Relaxed structures: Fm-3m ThN(100) on Pnma Sb2Se3(100)

10 cells of ThN(100) on 3 of Sb2Se3(100), with [021] along [001]; the film is strained by +3.8% and +0.8% in the plane and −1.3% along its normal. The learned potential PET-MAD placed the film on the substrate, for up to three pairs of terminations. DFT then relaxed up to 6 Å on each side of the interface, with the rest of the substrate held and the rest of the film rigid, and the same atoms of each slab alone.

The strained slab of Fm-3m ThN(100) alone (50 N and 50 Th atoms), relaxed in r2SCAN+rVV10:
100
Lattice="0 11.6356 0 -11.9745 0 0 0 0 23.04" pbc="T T F"
N -6.528 0.732 6.542
Th -0.678 0.718 6.535
Th -9.125 1.92 6.537
N -3.251 1.932 6.543
Th -5.468 3.036 6.538
N -11.317 3.053 6.546
N -8.047 4.256 6.546
Th -1.948 4.253 6.536
Th -10.251 5.359 6.533
N -4.132 5.392 6.545
Th -6.729 6.577 6.535
Th -3.074 7.693 6.534
Th -11.525 8.912 6.531
N -5.654 8.907 6.547
Th -7.854 10.016 6.534
N -1.734 10.042 6.548
Th -4.335 11.238 6.538
N -0.87 6.592 6.553
N -8.914 7.711 6.55
N -10.446 11.239 6.55
N -0.703 0.731 8.879
N -9.099 1.909 8.878
N -5.495 3.057 8.882
N -1.914 4.24 8.878
N -10.283 5.385 8.875
N -6.704 6.565 8.878
N -3.098 7.712 8.878
N -11.493 8.892 8.871
N -7.889 10.036 8.878
N -4.308 11.219 8.88
Th -6.716 0.738 9.041
Th -3.086 1.902 9.041
Th -11.506 3.068 9.041
Th -7.874 4.225 9.041
Th -4.323 5.394 9.042
Th -0.689 6.554 9.04
Th -9.111 7.72 9.04
Th -5.479 8.882 9.042
Th -1.928 10.05 9.041
Th -10.269 11.207 9.041
N -6.697 0.739 11.524
Th -0.71 0.739 11.524
Th -9.092 1.902 11.524
N -3.105 1.902 11.524
N -11.487 3.066 11.524
Th -5.5 3.066 11.524
N -7.895 4.229 11.524
Th -1.908 4.229 11.524
Th -10.29 5.393 11.524
N -4.303 5.393 11.524
Th -6.697 6.556 11.524
N -0.71 6.556 11.524
N -9.092 7.72 11.524
Th -3.105 7.72 11.524
Th -11.487 8.884 11.524
N -5.5 8.884 11.524
Th -7.895 10.047 11.524
N -1.908 10.047 11.524
N -10.29 11.211 11.524
Th -4.303 11.211 11.524
Th -6.692 0.734 13.993
Th -3.1 1.897 13.993
Th -11.482 3.061 13.993
Th -7.89 4.224 13.993
Th -4.298 5.388 13.993
Th -0.705 6.551 13.993
Th -9.087 7.715 13.993
Th -5.495 8.879 13.993
Th -1.903 10.042 13.993
Th -10.285 11.206 13.993
N -0.706 0.74 14.134
N -9.089 1.903 14.134
N -5.496 3.067 14.134
N -1.904 4.23 14.134
N -10.286 5.394 14.134
N -6.694 6.558 14.134
N -3.101 7.721 14.134
N -11.483 8.885 14.134
N -7.891 10.048 14.134
N -4.299 11.212 14.134
N -6.686 0.741 16.405
N -3.094 1.904 16.405
N -11.476 3.068 16.405
N -7.883 4.231 16.405
N -4.291 5.395 16.405
N -0.699 6.559 16.405
N -9.081 7.722 16.405
N -5.489 8.886 16.405
N -1.896 10.049 16.405
N -10.278 11.213 16.405
Th -0.705 0.73 16.468
Th -9.087 1.894 16.468
Th -5.494 3.057 16.468
Th -1.902 4.221 16.468
Th -10.284 5.385 16.468
Th -6.692 6.548 16.468
Th -3.099 7.712 16.468
Th -11.482 8.875 16.468
Th -7.889 10.039 16.468
Th -4.297 11.202 16.468
